Relaxed structures: Ag3TaSSe3

Biaxial strain was applied to Ag3TaSSe3 in the (11-20) plane. Positive strain is tensile. Indices refer to the conventional cell of the ordered crystal (R3m). On the cubic axes of the simpler crystal in which S and Se aren't told apart, (11-20) is of the type {110}. The atoms and the rest of the lattice relaxed, so that the only stress is the imposed one.

Ag3TaSSe3 (R3m), relaxed in PBEsol (VASP):
{"group": "R3m", "cell": {"a": 8.474, "c": 10.758}, "sites": [["Ag", "9b", 0.0017, 0.5008, 0.6667], ["S", "3a", 0, 0, 0.952], ["Se", "9b", 0.0145, 0.5072, 0.9091], ["Ta", "3a", 0, 0, 0.1677]]}

Ag3TaSSe3 (R3m), -2% biaxial strain in the (11-20) plane, relaxed in HSE06 (VASP):
{"group": "Cm", "cell": {"a": 8.774, "b": 8.893, "c": 6.132, "beta": 91.89}, "sites": [["Ag", "2a", 0.1664, 0, 0.3299], ["Ag", "4b", 0.4171, 0.2509, 0.8396], ["S", "2a", 0.4543, 0.5, 0.0403], ["Se", "2a", 0.3988, 0, 0.0677], ["Se", "4b", 0.1629, 0.227, 0.6026], ["Ta", "2a", 0.1674, 0, 0.8307]]}

Ag3TaSSe3 (R3m), -2% biaxial strain in the (11-20) plane, relaxed in PBEsol (VASP):
{"group": "Cm", "cell": {"a": 8.508, "b": 8.628, "c": 5.945, "beta": 91.94}, "sites": [["Ag", "2a", 0.166, 0, 0.3295], ["Ag", "4b", 0.4171, 0.2513, 0.8403], ["S", "2a", 0.4459, 0.5, 0.048], ["Se", "2a", 0.4083, 0, 0.0775], ["Se", "4b", 0.1625, 0.2362, 0.5935], ["Ta", "2a", 0.1676, 0, 0.8304]]}

Ag3TaSSe3 (R3m), -2% biaxial strain in the (11-20) plane, relaxed in r2SCAN (VASP):
{"group": "Cm", "cell": {"a": 8.685, "b": 8.797, "c": 6.062, "beta": 92.09}, "sites": [["Ag", "2a", 0.1665, 0, 0.3298], ["Ag", "4b", 0.417, 0.2508, 0.8403], ["S", "2a", 0.4509, 0.5, 0.0431], ["Se", "2a", 0.4034, 0, 0.0727], ["Se", "4b", 0.1623, 0.2314, 0.5983], ["Ta", "2a", 0.1676, 0, 0.8302]]}

Ag3TaSSe3 (R3m), -1% biaxial strain in the (11-20) plane, relaxed in HSE06 (VASP):
{"group": "Cm", "cell": {"a": 8.863, "b": 8.816, "c": 6.194, "beta": 91.89}, "sites": [["Ag", "2a", 0.1662, 0, 0.331], ["Ag", "4b", 0.4171, 0.2508, 0.8366], ["S", "2a", 0.4572, 0.5, 0.0401], ["Se", "2a", 0.3958, 0, 0.0674], ["Se", "4b", 0.1631, 0.2284, 0.6049], ["Ta", "2a", 0.1675, 0, 0.8317]]}

Ag3TaSSe3 (R3m), -1% biaxial strain in the (11-20) plane, relaxed in PBEsol (VASP):
{"group": "Cm", "cell": {"a": 8.595, "b": 8.551, "c": 6.005, "beta": 91.94}, "sites": [["Ag", "2a", 0.1659, 0, 0.3306], ["Ag", "4b", 0.4171, 0.2513, 0.8371], ["S", "2a", 0.449, 0.5, 0.0481], ["Se", "2a", 0.405, 0, 0.077], ["Se", "4b", 0.1626, 0.2377, 0.5959], ["Ta", "2a", 0.1676, 0, 0.8314]]}

Ag3TaSSe3 (R3m), -1% biaxial strain in the (11-20) plane, relaxed in r2SCAN (VASP):
{"group": "Cm", "cell": {"a": 8.773, "b": 8.714, "c": 6.124, "beta": 92.09}, "sites": [["Ag", "2a", 0.1664, 0, 0.3311], ["Ag", "4b", 0.417, 0.2508, 0.837], ["S", "2a", 0.4539, 0.5, 0.0432], ["Se", "2a", 0.4002, 0, 0.0724], ["Se", "4b", 0.1624, 0.233, 0.6006], ["Ta", "2a", 0.1676, 0, 0.8313]]}

Ag3TaSSe3 (R3m), +1% biaxial strain in the (11-20) plane, relaxed in HSE06 (VASP):
{"group": "Cm", "cell": {"a": 9.042, "b": 8.671, "c": 6.32, "beta": 91.89}, "sites": [["Ag", "2a", 0.1661, 0, 0.3331], ["Ag", "4b", 0.4171, 0.2508, 0.8312], ["S", "2a", 0.4627, 0.5, 0.0397], ["Se", "2a", 0.39, 0, 0.066], ["Se", "4b", 0.1633, 0.2312, 0.6093], ["Ta", "2a", 0.1675, 0, 0.8333]]}

Ag3TaSSe3 (R3m), +1% biaxial strain in the (11-20) plane, relaxed in PBEsol (VASP):
{"group": "Cm", "cell": {"a": 8.769, "b": 8.398, "c": 6.127, "beta": 91.94}, "sites": [["Ag", "2a", 0.1657, 0, 0.3326], ["Ag", "4b", 0.4171, 0.2513, 0.8314], ["S", "2a", 0.4549, 0.5, 0.0478], ["Se", "2a", 0.3988, 0, 0.0759], ["Se", "4b", 0.1628, 0.2407, 0.6004], ["Ta", "2a", 0.1677, 0, 0.8332]]}

Ag3TaSSe3 (R3m), +1% biaxial strain in the (11-20) plane, relaxed in r2SCAN (VASP):
{"group": "Cm", "cell": {"a": 8.95, "b": 8.554, "c": 6.248, "beta": 92.09}, "sites": [["Ag", "2a", 0.1661, 0, 0.3334], ["Ag", "4b", 0.417, 0.2507, 0.8308], ["S", "2a", 0.4597, 0.5, 0.0431], ["Se", "2a", 0.3941, 0, 0.0714], ["Se", "4b", 0.1627, 0.2361, 0.6051], ["Ta", "2a", 0.1677, 0, 0.8333]]}

Ag3TaSSe3 (R3m), +2% biaxial strain in the (11-20) plane, relaxed in HSE06 (VASP):
{"group": "Cm", "cell": {"a": 9.132, "b": 8.596, "c": 6.382, "beta": 91.89}, "sites": [["Ag", "2a", 0.166, 0, 0.3343], ["Ag", "4b", 0.4171, 0.2509, 0.8287], ["S", "2a", 0.4654, 0.5, 0.0393], ["Se", "2a", 0.3872, 0, 0.0652], ["Se", "4b", 0.1634, 0.2327, 0.6115], ["Ta", "2a", 0.1675, 0, 0.834]]}

Ag3TaSSe3 (R3m), +2% biaxial strain in the (11-20) plane, relaxed in PBEsol (VASP):
{"group": "Cm", "cell": {"a": 8.856, "b": 8.323, "c": 6.187, "beta": 91.94}, "sites": [["Ag", "2a", 0.1656, 0, 0.3336], ["Ag", "4b", 0.4171, 0.2513, 0.8287], ["S", "2a", 0.4578, 0.5, 0.0476], ["Se", "2a", 0.3958, 0, 0.0752], ["Se", "4b", 0.1629, 0.2422, 0.6026], ["Ta", "2a", 0.1677, 0, 0.8341]]}

Ag3TaSSe3 (R3m), +2% biaxial strain in the (11-20) plane, relaxed in r2SCAN (VASP):
{"group": "Cm", "cell": {"a": 9.039, "b": 8.477, "c": 6.31, "beta": 92.09}, "sites": [["Ag", "2a", 0.166, 0, 0.3345], ["Ag", "4b", 0.417, 0.2507, 0.828], ["S", "2a", 0.4625, 0.5, 0.0428], ["Se", "2a", 0.3912, 0, 0.0708], ["Se", "4b", 0.1628, 0.2377, 0.6074], ["Ta", "2a", 0.1677, 0, 0.8342]]}

Ag3TaSSe3 (R3m), +2% biaxial strain in the (11-20) plane, other dimensions held, relaxed in HSE06 (VASP):
{"group": "Cm", "cell": {"a": 9.132, "b": 8.744, "c": 6.382, "beta": 91.89}, "sites": [["Ag", "2a", 0.1661, 0, 0.3331], ["Ag", "4b", 0.4171, 0.2509, 0.8312], ["S", "2a", 0.4648, 0.5, 0.0376], ["Se", "2a", 0.3876, 0, 0.0634], ["Se", "4b", 0.1634, 0.229, 0.6116], ["Ta", "2a", 0.1674, 0, 0.8333]]}

Ag3TaSSe3 (R3m), +2% biaxial strain in the (11-20) plane, other dimensions held, relaxed in PBEsol (VASP):
{"group": "Cm", "cell": {"a": 8.856, "b": 8.474, "c": 6.187, "beta": 91.94}, "sites": [["Ag", "2a", 0.1656, 0, 0.3324], ["Ag", "4b", 0.4171, 0.2514, 0.8315], ["S", "2a", 0.4571, 0.5, 0.0457], ["Se", "2a", 0.3963, 0, 0.0729], ["Se", "4b", 0.163, 0.2381, 0.6029], ["Ta", "2a", 0.1676, 0, 0.8332]]}

Ag3TaSSe3 (R3m), +2% biaxial strain in the (11-20) plane, other dimensions held, relaxed in r2SCAN (VASP):
{"group": "Cm", "cell": {"a": 9.039, "b": 8.633, "c": 6.31, "beta": 92.09}, "sites": [["Ag", "2a", 0.166, 0, 0.3332], ["Ag", "4b", 0.417, 0.2508, 0.831], ["S", "2a", 0.4619, 0.5, 0.0408], ["Se", "2a", 0.3917, 0, 0.0686], ["Se", "4b", 0.1629, 0.2336, 0.6076], ["Ta", "2a", 0.1676, 0, 0.8333]]}
